Relaxed surfaces of PbNi2F6 (P-31m)

Miller indices refer to the conventional cell with roughly a = 5.3 Å, c = 5.3 Å. A slab's termination, or an adsorbate's site, needn't be the most stable one. Unless it was free, the lattice is the bulk crystal's, which may come from another functional.

A (10-11) slab (36 F, 12 Ni and 6 Pb atoms), relaxed in r2SCAN:
54
Lattice="5.2602 0 0 0 13.9654 0 0 0 23.6876" pbc="T T F"
F 1.009 0.208 7.286
F 3.639 7.191 7.286
F 1.987 2.917 7.642
F 4.617 9.899 7.642
Ni 2.567 1.107 7.981
Ni 5.197 8.09 7.981
F 0.913 6.339 8.168
F 3.544 13.322 8.168
Pb 0.078 4.021 8.4
Pb 2.708 11.004 8.4
F 4.296 1.798 8.687
F 1.666 8.781 8.687
Ni 5.253 0.043 8.956
Ni 2.623 7.026 8.956
F 3.36 5.212 9.427
F 0.73 12.195 9.427
F 1.587 1.021 9.681
F 4.217 8.003 9.681
F 0.93 4.13 10.606
F 3.56 11.112 10.606
F 1.898 6.828 10.843
F 4.528 13.811 10.843
Ni 2.638 5.033 11.265
Ni 0.008 12.015 11.265
F 3.593 3.306 11.564
F 0.963 10.289 11.564
Pb 2.63 1.039 11.844
Pb 0 8.022 11.844
F 4.297 5.754 12.124
F 1.667 12.737 12.124
Ni 5.252 4.028 12.422
Ni 2.622 11.01 12.422
F 0.732 2.232 12.845
F 3.362 9.215 12.845
F 1.7 4.931 13.081
F 4.33 11.913 13.081
F 3.673 1.057 14.006
F 1.043 8.04 14.006
F 4.53 3.849 14.26
F 1.9 10.831 14.26
Ni 0.007 2.035 14.731
Ni 2.637 9.017 14.731
F 0.964 0.28 15.001
F 3.594 7.262 15.001
Pb 2.552 5.039 15.288
Pb 5.182 12.022 15.288
F 1.717 2.722 15.519
F 4.347 9.704 15.519
Ni 2.693 0.97 15.706
Ni 0.063 7.953 15.706
F 0.643 6.144 16.046
F 3.273 13.126 16.046
F 4.251 1.87 16.401
F 1.621 8.852 16.401

A (10-11) slab with F2Pb beyond the crystal's formula (44 F, 14 Ni and 8 Pb atoms), relaxed in r2SCAN:
66
Lattice="5.2602 0 0 0 13.9654 0 0 0 27.1401" pbc="T T F"
F 1.009 10.075 7.287
F 1.927 12.791 7.863
Ni 2.556 10.941 8.05
F 3.52 9.175 8.174
F 1.183 2.046 8.4
Pb 0.109 0.021 8.633
Pb 2.592 6.668 8.704
F 4.28 11.62 8.72
Ni 5.229 9.873 8.919
F 1.223 4.855 9.164
Ni 2.368 3.239 9.311
F 0.742 7.981 9.429
F 3.722 4.623 9.522
F 3.596 1.698 9.671
F 1.588 10.752 9.755
F 1.156 0.2 10.708
F 3.508 7.141 10.721
F 4.483 9.749 10.775
F 2.002 2.982 11.246
Ni 0.003 8.041 11.306
Ni 2.816 1.151 11.436
F 3.805 13.383 11.429
Pb 5.088 4.14 11.631
F 0.925 6.342 11.746
Pb 2.751 11.074 11.817
F 1.654 8.848 12.117
F 4.496 1.806 12.307
Ni 0.15 0.036 12.464
Ni 2.592 7.131 12.525
F 0.686 12.07 12.738
F 3.348 5.332 12.905
F 4.263 8.089 13.025
F 1.881 0.751 13.176
F 0.749 4.298 13.963
F 3.627 10.925 14.114
F 4.542 13.682 14.234
F 1.943 6.944 14.401
Ni 0.038 11.883 14.615
Ni 2.48 5.013 14.676
F 3.393 3.243 14.834
F 0.976 10.167 15.022
Pb 5.139 7.94 15.323
F 1.705 12.672 15.393
Pb 2.801 0.909 15.511
Ni 5.074 3.898 15.704
F 4.085 5.632 15.71
Ni 2.627 10.974 15.833
F 0.627 2.067 15.893
F 1.474 4.849 16.431
F 3.407 9.266 16.365
F 4.382 11.874 16.419
F 1.042 8.262 17.385
F 4.295 3.352 17.469
F 4.167 0.427 17.619
F 1.888 11.034 17.71
Ni 0.262 1.81 17.828
F 1.407 0.194 17.971
Ni 2.661 9.141 18.221
F 3.61 7.395 18.419
Pb 0.038 12.346 18.435
Pb 2.52 5.028 18.508
F 1.447 3.002 18.74
F 4.371 9.841 18.965
Ni 0.073 8.073 19.09
F 0.702 6.224 19.277
F 1.621 8.939 19.852

A (10-11) slab with F4Pb2 beyond the crystal's formula (40 F, 12 Ni and 8 Pb atoms), relaxed in r2SCAN:
60
Lattice="5.2602 0 0 0 13.9654 0 0 0 27.1401" pbc="T T F"
F 1.218 0.481 7.407
F 2.136 3.161 7.842
F 4.723 10.517 7.925
Ni 2.746 1.386 8.149
Pb 2.805 11.423 8.155
F 3.738 13.604 8.181
Pb 0.187 4.221 8.732
F 4.522 2.108 8.794
Ni 0.184 0.298 9.057
F 0.892 12.479 9.478
F 3.625 5.192 9.781
F 1.791 1.221 9.863
F 3.427 11.316 10.407
F 4.543 0.039 10.819
F 1.029 4.149 10.861
Ni 5.169 12.116 11.136
F 1.935 6.851 11.286
Ni 2.753 5.09 11.519
F 0.805 10.327 11.462
Pb 5.216 7.96 11.678
F 3.664 3.31 11.836
Pb 2.709 1.021 12.111
F 1.493 12.798 12.15
Ni 2.489 11.073 12.224
F 4.432 5.783 12.42
F 3.286 9.287 12.624
Ni 0.074 4.029 12.672
F 4.102 12.062 12.814
F 0.764 2.205 13.007
F 1.812 4.857 13.333
F 0.821 8.215 13.803
F 1.869 10.866 14.131
F 3.789 1.012 14.324
F 4.606 3.786 14.512
Ni 2.56 9.042 14.464
F 3.462 7.288 14.715
Ni 0.142 1.999 14.914
F 1.137 0.274 14.99
Pb 5.184 12.051 15.024
F 4.229 9.76 15.301
Pb 2.677 5.112 15.456
Ni 5.141 7.981 15.617
F 1.825 2.744 15.679
F 0.698 6.22 15.85
Ni 2.722 0.956 16.002
F 1.605 8.921 16.275
F 3.351 13.034 16.317
F 4.464 1.758 16.732
F 0.844 11.848 17.273
F 4.269 7.877 17.355
F 1.74 0.591 17.66
Ni 2.451 12.772 18.079
F 3.373 10.962 18.339
Pb 2.448 8.849 18.402
Pb 5.089 1.646 18.983
Ni 5.149 11.681 18.986
F 4.159 13.43 18.954
F 3.167 2.542 19.225
F 0.497 9.906 19.294
F 1.417 12.585 19.729

A (10-11) slab with F8Pb4 beyond the crystal's formula (44 F, 12 Ni and 10 Pb atoms), relaxed in r2SCAN:
66
Lattice="5.2602 0 0 0 13.9654 0 0 0 28.7475" pbc="T T F"
Pb 5.076 3.755 7.964
Pb 2.836 12.649 8.097
F 0.807 11.787 8.476
F 1.784 0.52 8.708
F 3.995 2.134 8.736
F 3.502 5.081 8.677
F 3.557 11 9.682
F 4.245 13.516 9.748
F 0.885 4.215 9.852
F 1.921 6.984 10.121
Ni 0.028 11.917 10.286
Ni 2.628 5.224 10.482
Pb 2.746 1.16 10.812
F 0.98 10.235 10.807
Pb 5.256 8.05 10.908
F 3.481 3.497 10.998
F 1.73 12.738 10.965
F 4.274 5.877 11.445
Ni 2.665 11.044 11.498
Ni 5.225 4.129 11.692
F 0.691 2.287 11.93
F 3.387 9.256 12.007
F 4.344 11.97 12.057
F 1.589 5.139 12.181
F 0.84 8.23 13.071
F 3.707 1.089 13.233
F 1.958 10.959 13.368
F 4.647 3.875 13.572
Ni 0.09 2.019 13.835
Ni 2.561 9.1 13.804
F 1.053 0.29 14.047
F 3.48 7.358 14.136
Pb 2.631 5.052 14.369
Pb 0 12.036 14.369
F 1.784 2.747 14.607
F 4.212 9.815 14.696
Ni 2.703 1.005 14.94
Ni 5.174 8.085 14.908
F 0.615 6.229 15.171
F 3.303 13.111 15.375
F 1.558 9.013 15.512
F 4.425 1.875 15.673
F 3.668 4.965 16.559
F 1.875 0.848 16.737
F 0.914 12.101 16.682
F 4.57 7.816 16.812
Ni 0.034 5.972 17.049
Ni 2.594 13.024 17.244
F 0.984 4.224 17.298
F 1.776 6.604 17.746
Pb 0.006 2.052 17.835
F 3.528 11.329 17.78
Pb 2.516 8.94 17.927
F 4.28 13.832 17.937
Ni 2.631 4.877 18.259
Ni 5.233 12.15 18.454
F 3.34 3.119 18.621
F 4.372 5.888 18.888
F 1.016 10.55 18.987
F 1.703 13.067 19.059
F 1.266 7.971 20.008
F 3.481 9.576 20.033
F 1.757 5.021 20.065
F 4.456 12.277 20.266
Pb 2.426 11.413 20.639
Pb 0.184 6.349 20.775

A (10-11) slab with F6Pb4 beyond the crystal's formula (42 F, 12 Ni and 10 Pb atoms), relaxed in r2SCAN:
64
Lattice="5.2602 0 0 0 13.9654 0 0 0 28.23" pbc="T T F"
Pb 5 13.686 7.678
Pb 2.886 8.845 7.84
F 0.837 8.027 8.221
F 3.627 1.268 8.467
F 1.982 10.741 8.548
F 3.547 7.133 9.367
F 4.287 9.651 9.545
F 0.955 0.181 9.564
F 1.969 2.977 10.038
Ni 0.021 7.986 10.022
Ni 2.677 1.172 10.187
Pb 5.237 3.987 10.546
F 0.955 6.265 10.456
F 3.595 13.35 10.498
F 1.71 8.78 10.755
Pb 2.695 11.078 10.81
F 4.339 1.811 11.188
Ni 2.646 7.049 11.178
Ni 0.006 0.05 11.366
F 3.383 5.265 11.654
F 0.663 12.147 11.71
F 4.318 7.981 11.788
F 1.684 0.923 11.913
F 0.809 4.192 12.731
F 1.92 6.941 13.034
F 3.74 10.99 13.099
F 4.615 13.778 13.253
Ni 2.539 5.081 13.428
Ni 0.106 11.969 13.654
F 3.457 3.349 13.826
F 1.087 10.243 13.866
Pb 2.631 1.039 14.113
Pb 0.001 8.022 14.113
F 4.174 5.802 14.36
F 1.804 12.696 14.398
Ni 5.156 4.075 14.571
Ni 2.723 10.964 14.798
F 0.645 2.265 14.969
F 1.522 5.054 15.126
F 3.342 9.104 15.192
F 4.453 11.854 15.494
F 3.58 1.152 16.313
F 0.944 8.065 16.438
F 4.597 3.896 16.514
F 1.879 10.781 16.572
Ni 5.257 2.028 16.858
F 0.924 0.268 17.038
Ni 2.616 8.996 17.048
Pb 2.568 4.968 17.415
F 3.552 7.266 17.471
F 1.668 2.695 17.722
Pb 0.023 12.058 17.68
F 4.307 9.78 17.771
Ni 2.586 0.908 18.039
Ni 5.241 8.06 18.204
F 3.293 13.068 18.192
F 4.309 1.9 18.66
F 0.975 6.394 18.681
F 1.715 8.912 18.859
F 3.281 5.304 19.677
F 1.636 0.82 19.759
F 4.425 8.018 20.005
Pb 2.376 7.2 20.385
Pb 0.266 2.372 20.542
